Relaxed structures from a DFT study of one CO molecule in porous organosilicate glass (SiCOH) with two methyl groups to three Si (modelled as Si27C18O45H54)

They can include metastable forms, forms that only their symmetry keeps from distorting, and reference structures, such as a clean host or a free molecule. Many lattices were held, and may come from another functional. Learned potentials proposed many of the starting structures, and made any amorphous part.

A cell of the film with one added CO (19 C, 54 H, 46 O and 27 Si atoms), relaxed in r2SCAN+rVV10:
146
Lattice="13.3844 -0.1208 0.0651 -0.1024 13.5384 -0.6705 0.1121 -0.6492 11.4552" pbc="T T T"
O 5.731 8.233 -0.326
H 0.475 6.898 0.244
C 0.897 7.907 0.183
C 7.527 11.954 0.199
O 10.357 12.148 0.2
O 6.111 4.788 0.322
H 11.298 5.264 0.302
H 2.727 0.233 0.379
C 4.878 7.963 0.373
H 7.53 10.874 0.382
Si 8.511 2.016 0.518
H 0.124 8.627 0.47
Si 11.82 11.525 0.521
H 1.849 12.388 0.474
H 6.609 12.367 0.627
C 2.615 13.155 0.614
H 3.587 12.657 0.681
O 12.239 1.339 0.779
O 5.084 1.6 0.879
H 1.713 7.961 0.905
Si 9.02 12.736 0.934
O 9.104 0.818 1.419
O 11.713 10.184 1.406
O 12.687 12.627 1.355
O 7.887 3.168 1.467
H 1.758 10.455 1.532
Si 6.709 4.276 1.748
H 8.182 6.184 2.123
Si 12.748 0.717 2.178
H 2.819 9.22 2.214
C 2.294 10.153 2.436
O 0.848 1.376 2.467
Si 4.981 2.003 2.452
H 11.05 7.359 2.465
H 9.59 8.356 2.515
O 9.104 12.396 2.516
O 5.515 3.541 2.594
H 3.049 10.918 2.644
Si 2.312 0.7 2.713
C 7.386 5.693 2.692
O 3.416 1.892 2.88
H 6.607 6.433 2.898
C 10.555 8.174 3.002
Si 11.572 9.705 2.964
H 7.059 0.887 3.172
O 11.715 1.155 3.338
H 5.647 -0.143 3.492
C 6.015 0.889 3.499
O 13.053 9.416 3.549
H 7.807 5.366 3.647
O 10.866 10.897 3.814
Si 1.177 9.967 3.894
H 2.044 5.385 4.003
H 10.358 7.841 4.024
Si 9.716 12.039 3.979
O 2.244 -0.109 4.133
H 4.727 8.358 4.14
H 5.999 1.242 4.535
H 3.502 4.528 4.514
Si 1.119 12.96 4.633
H 4.646 10.048 4.658
H 7.896 10.561 4.714
O 1.129 11.356 4.739
H 1.905 3.808 4.775
C 2.466 4.747 4.789
Si 11.803 0.751 4.924
O 1.754 8.822 4.894
C 4.612 9.013 5.01
O 13.117 -0.19 5.057
C 8.375 11.469 5.096
H 7.604 12.241 5.191
O 10.503 -0.161 5.283
H 12.25 7.585 5.537
H 12.703 2.9 5.638
H 3.441 2.46 5.746
H 5.471 8.852 5.669
Si 3.035 8.614 5.878
C 11.919 2.226 6.002
H 10.985 2.794 6.045
H 4.184 11.983 5.997
H 4.439 1.061 6.129
H 8.765 11.256 6.096
O 3.067 7.067 6.338
Si 2.33 5.619 6.397
H 5.594 12.952 6.475
C 3.838 1.863 6.569
C 12.33 7.926 6.573
H 12.943 8.831 6.575
O 1.685 0.014 6.72
O 0.756 5.822 6.756
C 4.911 12.16 6.797
H 11.327 8.183 6.928
H 5.496 11.244 6.925
H 12.192 1.937 7.021
H 4.49 2.502 7.172
O 2.857 9.544 7.192
H 11.738 11.993 7.201
H 9.743 0.774 7.41
Si 2.504 1.111 7.586
O 3.074 4.803 7.604
Si 13.056 6.61 7.629
H 11.222 10.395 7.768
O 1.433 2.212 8.128
O 11.843 5.637 8.135
C 11.52 11.395 8.093
H 8.356 1.547 8.205
H 7.437 3.93 8.199
C 9.269 0.968 8.376
O 0.831 10.712 8.379
Si 4.083 12.622 8.379
Si 2.331 10.145 8.59
H 10.674 11.853 8.615
H 8.968 0.008 8.807
O 3.135 0.312 8.859
O 10.738 3.348 8.948
O 0.424 7.377 8.861
O 3.329 11.338 9.032
C 7.508 4.247 9.245
Si 3.281 4.986 9.202
H 7.639 5.335 9.249
Si 12.984 11.313 9.2
Si 11.792 4.534 9.326
O 13.289 3.905 9.408
Si 10.393 1.864 9.518
Si 1.13 3 9.512
O 4.818 4.785 9.621
O 2.815 6.464 9.631
O 0.086 12.92 9.604
O 11.804 1.065 9.685
H 8.407 3.807 9.678
O 2.306 9.015 9.75
Si 1.632 7.539 9.938
O 5.549 2.26 10.037
O 2.424 3.845 9.976
O 5.315 -0.407 10.101
Si 5.993 3.832 10.192
O 12.649 10.493 10.58
H 7.595 11.466 10.572
Si 12.97 0.698 10.741
O 0.77 1.916 10.655
Si 5.855 0.895 10.866
C 11.262 5.3 10.916
H 10.192 5.532 10.864
O 7.462 0.747 11.02
O 9.744 2.019 11.011
H 11.795 6.232 11.122

A cell of the film with one added CO (19 C, 54 H, 46 O and 27 Si atoms), relaxed in r2SCAN+rVV10:
146
Lattice="13.3844 -0.1208 0.0651 -0.1024 13.5384 -0.6705 0.1121 -0.6492 11.4552" pbc="T T T"
H 0.459 6.932 0.243
C 0.866 7.947 0.179
C 7.537 11.935 0.161
O 10.366 12.119 0.193
O 6.15 4.78 0.349
H 11.147 5.28 0.282
H 7.535 10.854 0.332
H 2.72 0.25 0.381
H 0.082 8.661 0.446
Si 8.513 1.999 0.519
Si 11.835 11.506 0.505
H 1.845 12.399 0.47
H 6.615 12.346 0.586
C 2.609 13.168 0.613
H 3.582 12.673 0.68
O 12.234 1.336 0.775
O 5.075 1.602 0.882
H 1.669 8.015 0.915
Si 9.024 12.708 0.915
O 12.704 12.614 1.328
O 9.115 0.789 1.398
O 11.741 10.166 1.394
O 7.899 3.134 1.492
H 1.774 10.483 1.538
Si 6.733 4.254 1.774
C 0.141 4.576 1.828
Si 12.741 0.701 2.169
H 8.254 6.113 2.194
H 2.839 9.243 2.204
H 11.155 7.326 2.446
C 2.316 10.175 2.436
O 0.833 1.377 2.469
Si 4.972 1.998 2.457
H 9.664 8.276 2.481
O 9.09 12.365 2.498
O 5.525 3.527 2.61
H 3.071 10.939 2.644
Si 2.302 0.708 2.714
O 12.808 4.19 2.733
C 7.427 5.648 2.74
O 3.402 1.905 2.879
H 6.668 6.413 2.928
C 10.628 8.125 2.978
Si 11.598 9.686 2.951
H 7.03 0.841 3.166
O 11.696 1.11 3.327
H 5.6 -0.166 3.477
C 5.986 0.859 3.495
O 13.08 9.44 3.554
H 7.812 5.302 3.704
O 10.849 10.859 3.791
Si 1.206 9.979 3.899
H 2.122 5.43 4.029
H 10.431 7.783 3.998
Si 9.7 12 3.96
O 2.235 -0.098 4.135
H 4.772 8.339 4.166
H 5.978 1.201 4.536
H 3.542 4.519 4.55
Si 1.114 12.962 4.636
H 4.678 10.038 4.657
H 7.879 10.52 4.683
H 1.918 3.843 4.769
C 2.508 4.764 4.81
O 1.172 11.358 4.761
Si 11.787 0.708 4.913
O 1.785 8.82 4.883
O 13.098 -0.241 5.043
C 4.642 9.008 5.024
C 8.358 11.424 5.072
H 7.588 12.195 5.174
O 10.486 -0.203 5.272
H 12.282 7.54 5.511
H 12.694 2.856 5.61
H 3.426 2.467 5.733
H 5.493 8.86 5.696
Si 3.057 8.62 5.883
C 11.913 2.186 5.986
H 10.98 2.756 6.032
H 4.166 12.012 5.987
H 4.423 1.074 6.139
H 8.749 11.203 6.071
Si 2.36 5.623 6.425
O 3.079 7.079 6.362
C 12.349 7.899 6.541
H 12.96 8.806 6.536
H 5.583 12.969 6.469
C 3.819 1.88 6.566
O 1.65 0.052 6.717
O 0.782 5.809 6.777
C 4.893 12.182 6.789
H 11.341 8.159 6.88
H 5.469 11.26 6.916
H 12.193 1.904 7.005
H 4.467 2.526 7.165
O 2.87 9.566 7.182
H 11.72 11.991 7.19
H 9.749 0.768 7.411
Si 2.482 1.138 7.585
O 3.107 4.818 7.636
Si 13.068 6.602 7.624
H 11.224 10.382 7.745
O 1.421 2.245 8.136
O 11.854 5.629 8.127
C 11.511 11.384 8.078
H 8.361 1.558 8.187
H 7.398 3.938 8.2
O 0.827 10.722 8.35
C 9.268 0.973 8.371
Si 4.067 12.645 8.372
Si 2.328 10.161 8.577
H 10.66 11.829 8.604
H 8.954 0.017 8.805
O 3.114 0.332 8.853
O 0.417 7.388 8.856
O 10.735 3.351 8.95
O 3.316 11.36 9.027
C 7.495 4.259 9.243
Si 3.285 5.001 9.24
H 7.631 5.346 9.239
Si 12.978 11.308 9.181
Si 11.782 4.542 9.333
Si 10.389 1.866 9.517
Si 1.125 3.014 9.535
O 13.277 3.915 9.458
O 0.072 12.914 9.596
O 11.801 1.07 9.682
H 8.402 3.817 9.655
O 4.815 4.808 9.682
O 2.798 6.475 9.656
O 2.294 9.033 9.736
Si 1.621 7.56 9.938
O 2.422 3.853 9.997
O 5.3 -0.387 10.092
O 5.547 2.277 10.052
Si 5.998 3.847 10.22
H 7.614 11.461 10.536
O 12.654 10.476 10.558
Si 12.965 0.695 10.736
O 0.773 1.905 10.657
H 10.166 5.636 10.782
Si 5.848 0.905 10.87
C 11.213 5.332 10.897
O 7.454 0.743 11.023
O 9.737 2.016 11.01
H 11.794 6.224 11.146

A cell of the film with one added CO (19 C, 54 H, 46 O and 27 Si atoms), relaxed in r2SCAN+rVV10:
146
Lattice="13.3844 -0.1208 0.0651 -0.1024 13.5384 -0.6705 0.1121 -0.6492 11.4552" pbc="T T T"
H 11.699 6.793 -0.234
C 0.91 7.919 0.213
C 7.529 11.942 0.163
O 10.356 12.135 0.195
O 6.125 4.777 0.318
H 11.387 5.137 0.335
H 0.505 6.903 0.28
H 2.71 0.241 0.363
H 7.522 10.864 0.353
Si 8.507 2.008 0.513
H 0.128 8.627 0.503
Si 11.828 11.527 0.503
H 1.838 12.394 0.462
H 6.605 12.364 0.571
C 2.601 13.165 0.599
H 3.575 12.671 0.666
O 12.226 1.343 0.766
O 5.067 1.609 0.857
H 1.728 7.989 0.932
Si 9.013 12.72 0.919
O 12.692 12.634 1.332
O 9.1 0.802 1.405
O 11.746 10.181 1.383
O 7.891 3.155 1.472
H 1.796 10.465 1.541
Si 6.715 4.266 1.747
Si 12.739 0.723 2.163
H 8.221 6.141 2.152
H 2.861 9.248 2.25
Si 4.97 2.002 2.434
H 11.096 7.348 2.448
O 0.835 1.388 2.455
H 9.629 8.335 2.453
C 2.319 10.175 2.455
O 9.08 12.378 2.501
O 5.515 3.534 2.587
Si 2.298 0.71 2.698
C 7.395 5.677 2.699
H 3.059 10.952 2.672
O 3.404 1.9 2.865
H 6.628 6.438 2.869
Si 11.588 9.702 2.939
C 10.582 8.165 2.966
H 7.037 0.854 3.142
O 11.7 1.148 3.323
H 5.612 -0.16 3.456
C 5.993 0.868 3.47
O 13.066 9.426 3.538
H 7.774 5.349 3.671
O 10.866 10.892 3.779
Si 1.183 9.982 3.899
H 1.906 5.329 4.047
H 10.364 7.839 3.987
Si 9.708 12.022 3.959
O 2.228 -0.102 4.116
H 4.733 8.32 4.161
H 5.983 1.213 4.509
H 3.402 4.51 4.509
Si 1.11 12.974 4.624
H 4.662 10.014 4.668
H 7.903 10.53 4.702
O 1.125 11.37 4.744
C 2.375 4.714 4.824
Si 11.784 0.745 4.91
H 1.834 3.763 4.852
O 1.753 8.836 4.901
C 4.614 8.981 5.025
O 13.103 -0.188 5.051
C 8.383 11.436 5.086
H 7.611 12.203 5.2
O 10.487 -0.174 5.262
H 12.661 2.905 5.615
H 12.216 7.558 5.57
H 3.467 2.466 5.746
H 5.466 8.816 5.692
Si 3.029 8.6 5.886
C 11.888 2.223 5.986
H 10.948 2.778 6.037
H 4.169 11.976 5.986
H 4.462 1.067 6.142
H 8.789 11.213 6.079
O 3.034 7.048 6.326
Si 2.289 5.608 6.424
H 5.585 12.942 6.451
C 3.856 1.869 6.573
C 12.314 7.93 6.595
H 12.951 8.818 6.562
O 1.681 0.039 6.703
O 0.726 5.827 6.822
C 4.903 12.153 6.78
H 5.486 11.236 6.905
H 12.174 1.938 7.003
H 11.324 8.221 6.957
H 4.5 2.508 7.184
O 2.863 9.522 7.207
H 11.77 12.062 7.183
H 9.74 0.766 7.403
Si 2.511 1.119 7.579
O 3.062 4.801 7.618
Si 13.027 6.63 7.678
H 11.265 10.435 7.677
C 11.543 11.425 8.045
O 1.448 2.222 8.128
H 8.354 1.553 8.187
H 7.411 3.955 8.181
O 11.807 5.671 8.202
C 9.262 0.968 8.366
O 0.842 10.725 8.365
Si 4.085 12.62 8.366
Si 2.335 10.145 8.594
H 10.679 11.852 8.566
H 8.951 0.011 8.799
O 3.131 0.305 8.847
O 10.729 3.348 8.948
O 0.391 7.408 8.906
O 3.34 11.336 9.028
C 7.497 4.26 9.228
Si 3.272 4.997 9.215
H 7.639 5.347 9.242
Si 12.988 11.326 9.175
O 13.288 3.904 9.381
Si 11.786 4.523 9.352
Si 10.386 1.86 9.51
Si 1.131 3.007 9.509
H 8.398 3.809 9.645
O 4.809 4.797 9.633
O 2.793 6.475 9.627
O 0.088 12.927 9.597
O 11.799 1.064 9.671
C 10.096 8.514 9.72
O 2.293 9.032 9.769
O 5.549 2.268 10.02
O 2.415 3.857 9.993
Si 1.624 7.556 9.96
O 5.319 -0.4 10.08
Si 5.99 3.842 10.188
O 12.636 10.5 10.549
H 7.618 11.45 10.535
Si 12.964 0.703 10.73
O 0.76 1.925 10.65
O 9.692 8.291 10.759
Si 5.85 0.903 10.85
O 7.455 0.748 11.014
O 9.739 2.01 11.005
C 11.293 5.209 10.991
H 10.216 5.408 11

A cell of the film with one added CO (19 C, 54 H, 46 O and 27 Si atoms), relaxed in r2SCAN+rVV10:
146
Lattice="13.3844 -0.1208 0.0651 -0.1024 13.5384 -0.6705 0.1121 -0.6492 11.4552" pbc="T T T"
C 0.899 7.974 0.213
C 7.532 11.929 0.157
O 10.361 12.127 0.171
H 11.369 5.26 0.343
H 0.456 6.974 0.29
H 7.54 10.846 0.314
H 2.714 0.262 0.366
O 6.164 4.76 0.354
Si 8.515 1.999 0.532
H 0.14 8.711 0.489
Si 11.827 11.517 0.501
H 1.846 12.41 0.458
H 6.611 12.328 0.594
C 2.608 13.181 0.598
H 3.583 12.688 0.661
O 12.238 1.343 0.758
O 5.047 1.649 0.856
H 1.715 8.022 0.936
Si 9.021 12.702 0.91
O 12.686 12.629 1.33
O 9.107 0.784 1.411
C 2.136 4.809 1.422
O 3.199 5.212 1.399
O 11.725 10.18 1.393
O 7.917 3.138 1.511
H 1.812 10.486 1.533
Si 6.742 4.251 1.787
Si 12.738 0.719 2.159
H 8.241 6.13 2.208
H 2.878 9.261 2.227
Si 4.968 2 2.443
C 2.337 10.186 2.444
O 0.832 1.385 2.458
H 11.11 7.341 2.451
H 9.633 8.314 2.511
O 9.102 12.342 2.489
O 5.543 3.516 2.63
Si 2.299 0.719 2.702
C 7.416 5.656 2.748
H 3.077 10.961 2.668
O 3.398 1.917 2.872
H 6.643 6.411 2.925
Si 11.596 9.695 2.949
C 10.604 8.149 2.99
H 7.015 0.805 3.121
O 11.699 1.147 3.317
H 5.577 -0.198 3.41
C 5.971 0.824 3.449
O 13.085 9.424 3.525
H 7.795 5.321 3.718
O 10.876 10.875 3.806
Si 1.201 9.982 3.886
H 10.42 7.813 4.015
Si 9.715 12.007 3.957
O 2.232 -0.096 4.118
H 1.924 5.401 4.09
H 4.758 8.342 4.149
H 5.966 1.143 4.497
H 3.438 4.571 4.477
H 4.677 10.039 4.649
Si 1.108 12.97 4.618
H 7.902 10.523 4.702
O 1.135 11.366 4.736
H 1.878 3.81 4.841
C 2.419 4.761 4.828
Si 11.782 0.737 4.902
O 1.778 8.835 4.885
O 13.099 -0.201 5.038
C 4.636 9.007 5.011
C 8.377 11.435 5.078
H 7.603 12.203 5.171
O 10.485 -0.181 5.252
H 12.302 7.538 5.539
H 12.674 2.886 5.627
H 3.443 2.475 5.717
H 5.49 8.851 5.678
Si 3.054 8.624 5.875
C 11.891 2.208 5.986
H 10.955 2.772 6.031
H 4.191 12 5.985
H 4.423 1.062 6.096
H 8.771 11.229 6.078
O 3.07 7.081 6.345
Si 2.349 5.628 6.441
C 3.833 1.871 6.539
H 5.594 12.978 6.465
C 12.357 7.906 6.567
H 12.969 8.812 6.561
O 1.666 0.036 6.701
O 0.786 5.817 6.848
C 4.913 12.184 6.787
H 11.346 8.17 6.892
H 5.503 11.272 6.921
H 12.164 1.915 7.005
H 4.494 2.5 7.142
O 2.881 9.565 7.181
H 11.757 11.97 7.171
H 9.733 0.799 7.405
Si 2.496 1.131 7.559
O 3.142 4.827 7.626
Si 13.063 6.618 7.672
H 11.23 10.378 7.742
O 1.427 2.238 8.096
C 11.529 11.379 8.065
H 8.352 1.577 8.206
H 7.434 3.995 8.212
O 11.842 5.652 8.174
C 9.261 0.989 8.373
O 0.839 10.71 8.361
Si 4.078 12.649 8.365
Si 2.344 10.158 8.58
H 10.68 11.844 8.575
H 8.952 0.028 8.796
O 3.124 0.334 8.834
O 0.4 7.415 8.904
O 10.737 3.359 8.972
O 3.328 11.364 9.021
Si 3.298 4.998 9.232
Si 12.987 11.303 9.181
C 7.515 4.298 9.261
H 7.646 5.385 9.279
O 13.293 3.908 9.425
Si 11.796 4.538 9.358
Si 10.39 1.868 9.523
Si 1.134 3 9.497
O 0.077 12.911 9.587
O 11.803 1.067 9.669
H 8.42 3.853 9.677
O 4.823 4.821 9.697
O 2.779 6.456 9.661
O 2.326 9.028 9.739
O 5.569 2.291 10.021
O 2.438 3.828 9.959
Si 1.63 7.567 9.96
O 5.304 -0.373 10.088
Si 6.015 3.86 10.221
H 7.601 11.469 10.536
O 0.784 1.897 10.624
O 12.657 10.48 10.561
Si 12.97 0.694 10.721
Si 5.848 0.925 10.858
H 10.206 5.487 10.943
O 7.449 0.753 11.04
O 9.743 2.003 11.018
C 11.284 5.29 10.961
H 11.795 6.238 11.149

A cell of the film with one added CO (19 C, 54 H, 46 O and 27 Si atoms), relaxed in r2SCAN+rVV10:
146
Lattice="13.3844 -0.1208 0.0651 -0.1024 13.5384 -0.6705 0.1121 -0.6492 11.4552" pbc="T T T"
H 0.484 6.919 0.237
C 0.898 7.931 0.167
C 7.547 11.951 0.159
O 10.371 12.155 0.188
O 6.095 4.775 0.335
H 11.312 5.283 0.3
H 7.549 10.871 0.34
H 2.713 0.251 0.369
H 0.118 8.647 0.443
Si 8.512 2.017 0.52
Si 11.832 11.53 0.514
H 1.844 12.399 0.461
H 6.618 12.361 0.568
C 2.606 13.17 0.601
H 3.58 12.676 0.665
O 12.234 1.345 0.78
O 5.067 1.629 0.855
H 1.709 7.999 0.894
Si 9.028 12.733 0.919
O 12.697 12.632 1.349
O 9.11 0.817 1.416
O 11.722 10.187 1.396
O 7.888 3.167 1.471
H 1.767 10.466 1.515
Si 6.707 4.27 1.757
Si 12.745 0.721 2.178
H 8.209 6.15 2.154
H 2.848 9.249 2.2
Si 4.975 2 2.438
C 2.308 10.174 2.419
O 0.841 1.388 2.468
H 11.115 7.344 2.45
H 9.634 8.313 2.483
O 9.103 12.38 2.498
O 5.521 3.529 2.61
H 3.051 10.952 2.625
Si 2.304 0.708 2.707
C 7.385 5.684 2.703
O 3.411 1.897 2.873
H 6.616 6.443 2.873
C 10.597 8.151 2.98
Si 11.586 9.699 2.952
H 7.044 0.848 3.134
O 11.71 1.147 3.341
H 5.622 -0.177 3.424
C 5.999 0.852 3.458
O 13.07 9.433 3.538
H 7.768 5.361 3.675
O 10.855 10.876 3.804
Si 1.197 9.973 3.881
H 2.068 5.409 4
H 10.396 7.814 4.001
Si 9.707 12.02 3.964
O 2.237 -0.105 4.124
H 4.779 8.321 4.173
H 5.983 1.178 4.503
H 3.524 4.549 4.514
H 4.677 10.024 4.645
Si 1.119 12.957 4.627
H 7.87 10.555 4.682
O 1.157 11.353 4.742
H 1.926 3.826 4.758
C 2.486 4.766 4.783
Si 11.798 0.727 4.923
O 1.781 8.815 4.862
O 13.107 -0.223 5.049
C 4.639 8.998 5.022
C 8.359 11.453 5.073
H 7.597 12.232 5.176
O 10.494 -0.183 5.273
H 12.271 7.585 5.519
H 3.436 2.472 5.741
H 12.714 2.863 5.654
H 5.481 8.858 5.708
Si 3.048 8.618 5.871
C 11.923 2.194 6.011
H 4.183 11.988 5.986
H 4.43 1.067 6.116
H 10.994 2.769 6.056
H 8.745 11.225 6.072
Si 2.334 5.625 6.397
O 3.059 7.079 6.356
H 5.594 12.962 6.454
C 3.833 1.869 6.56
C 12.342 7.927 6.555
H 12.959 8.831 6.561
O 1.674 0.028 6.71
O 0.755 5.815 6.745
C 4.914 12.169 6.781
H 11.337 8.188 6.901
H 5.501 11.254 6.908
H 12.191 1.896 7.03
H 4.489 2.504 7.164
O 2.846 9.576 7.159
H 11.733 12.01 7.204
H 9.738 0.796 7.404
Si 2.5 1.117 7.579
O 3.071 4.805 7.605
Si 13.06 6.61 7.615
H 11.242 10.398 7.754
O 1.432 2.217 8.131
O 11.843 5.644 8.127
C 11.526 11.4 8.09
H 8.353 1.567 8.204
H 7.493 3.999 8.235
C 9.265 0.986 8.372
O 0.84 10.732 8.373
Si 4.09 12.63 8.365
Si 2.339 10.158 8.57
H 10.673 11.839 8.617
H 8.963 0.023 8.797
O 3.134 0.314 8.847
O 0.431 7.377 8.845
O 10.742 3.358 8.952
O 3.344 11.342 9.022
Si 3.287 4.987 9.202
C 5.449 8.248 9.206
Si 12.991 11.326 9.196
C 7.533 4.293 9.288
Si 11.797 4.544 9.323
H 7.654 5.382 9.32
O 13.297 3.919 9.402
Si 10.391 1.874 9.518
Si 1.133 3.008 9.513
O 4.827 4.79 9.611
O 2.821 6.464 9.633
O 0.086 12.933 9.604
O 11.799 1.071 9.686
H 8.426 3.853 9.734
O 2.319 9.018 9.721
Si 1.639 7.547 9.921
O 5.576 2.271 10.011
O 2.431 3.846 9.978
O 5.32 -0.394 10.085
Si 6.003 3.846 10.197
O 5.761 7.986 10.266
H 7.638 11.466 10.533
O 12.663 10.499 10.574
Si 12.965 0.709 10.742
O 0.762 1.931 10.658
Si 5.859 0.908 10.852
C 11.271 5.316 10.912
H 10.201 5.545 10.864
O 7.462 0.744 11.026
O 9.74 2.026 11.011
H 11.804 6.249 11.112

A cell of the film with one added CO (19 C, 54 H, 46 O and 27 Si atoms), relaxed in r2SCAN+rVV10:
146
Lattice="13.3844 -0.1208 0.0651 -0.1024 13.5384 -0.6705 0.1121 -0.6492 11.4552" pbc="T T T"
C 7.553 11.945 0.148
H 0.483 6.926 0.24
C 0.897 7.937 0.168
O 10.374 12.15 0.186
O 6.099 4.777 0.345
H 11.312 5.291 0.298
H 7.553 10.866 0.331
H 2.712 0.252 0.367
H 0.12 8.655 0.445
Si 8.511 2.012 0.519
Si 11.835 11.527 0.513
H 1.841 12.399 0.456
H 6.621 12.356 0.55
C 2.603 13.168 0.599
H 3.578 12.674 0.662
O 12.232 1.345 0.779
O 5.064 1.629 0.852
H 1.711 8.005 0.892
Si 9.03 12.727 0.914
O 12.698 12.631 1.347
O 9.112 0.811 1.412
O 11.727 10.184 1.395
O 7.887 3.159 1.474
H 1.767 10.473 1.514
Si 6.709 4.264 1.765
Si 12.744 0.72 2.176
H 8.21 6.145 2.172
H 2.849 9.254 2.193
Si 4.973 1.994 2.436
H 11.113 7.343 2.445
C 2.309 10.178 2.416
O 0.84 1.387 2.466
H 9.634 8.313 2.487
O 9.101 12.373 2.494
O 5.522 3.521 2.615
H 3.052 10.954 2.624
Si 2.302 0.705 2.705
C 7.391 5.67 2.72
O 3.409 1.894 2.872
H 6.621 6.425 2.906
C 10.599 8.148 2.979
Si 11.588 9.697 2.951
H 7.041 0.839 3.131
O 11.709 1.144 3.339
H 5.619 -0.189 3.41
C 5.994 0.84 3.451
O 13.073 9.43 3.538
H 7.781 5.335 3.686
O 10.856 10.873 3.802
Si 1.2 9.971 3.878
H 2.073 5.417 4.004
H 10.402 7.81 4
Si 9.706 12.015 3.961
O 2.234 -0.108 4.122
H 4.792 8.318 4.179
H 5.975 1.159 4.499
H 3.528 4.551 4.514
H 4.69 10.022 4.648
Si 1.116 12.952 4.625
H 7.877 10.543 4.69
O 1.16 11.349 4.743
H 1.928 3.832 4.756
C 2.491 4.77 4.784
Si 11.796 0.722 4.921
O 1.788 8.811 4.855
O 13.103 -0.233 5.043
C 4.647 8.996 5.026
C 8.358 11.449 5.072
H 7.591 12.223 5.164
O 10.49 -0.186 5.27
H 12.277 7.574 5.512
H 3.425 2.477 5.74
H 12.717 2.855 5.655
H 5.485 8.856 5.717
Si 3.052 8.618 5.868
C 11.926 2.186 6.012
H 4.18 11.997 5.977
H 4.415 1.066 6.101
H 10.997 2.762 6.06
H 8.744 11.236 6.074
Si 2.342 5.625 6.401
O 3.066 7.08 6.359
H 5.587 12.975 6.448
C 12.348 7.921 6.546
H 12.965 8.824 6.548
C 3.824 1.868 6.553
O 1.666 0.028 6.708
O 0.764 5.813 6.754
C 4.911 12.178 6.773
H 11.342 8.185 6.89
H 5.502 11.265 6.897
H 12.195 1.886 7.03
H 4.486 2.496 7.158
O 2.845 9.577 7.154
H 11.73 12.001 7.202
H 9.735 0.799 7.403
Si 2.494 1.117 7.575
O 3.085 4.805 7.606
Si 13.063 6.609 7.614
H 11.24 10.392 7.758
O 1.428 2.218 8.128
O 11.844 5.643 8.122
C 11.523 11.394 8.091
H 8.351 1.576 8.202
H 7.488 4.031 8.241
C 9.262 0.991 8.37
O 0.84 10.735 8.37
Si 4.088 12.633 8.36
Si 2.339 10.159 8.565
H 10.67 11.836 8.616
H 8.955 0.029 8.795
O 3.128 0.313 8.843
O 0.424 7.382 8.847
O 10.74 3.361 8.953
O 3.346 11.343 9.016
Si 3.287 4.988 9.205
Si 12.991 11.324 9.194
C 7.531 4.313 9.297
Si 11.796 4.547 9.321
H 7.649 5.401 9.341
C 5.481 8.286 9.263
O 13.295 3.92 9.403
Si 10.388 1.876 9.518
Si 1.13 3.008 9.511
O 4.824 4.796 9.627
O 2.812 6.465 9.629
O 0.082 12.932 9.602
O 11.795 1.072 9.685
H 8.426 3.87 9.735
O 2.318 9.02 9.716
Si 1.635 7.55 9.92
O 5.582 2.279 10.014
O 2.43 3.845 9.975
O 5.318 -0.388 10.079
Si 6.004 3.854 10.207
O 5.695 8.035 10.349
H 7.651 11.458 10.52
O 12.667 10.496 10.573
Si 12.962 0.709 10.741
O 0.76 1.93 10.656
Si 5.859 0.91 10.85
C 11.272 5.323 10.909
H 10.202 5.555 10.861
O 7.461 0.739 11.026
O 9.736 2.026 11.01
H 11.807 6.255 11.107
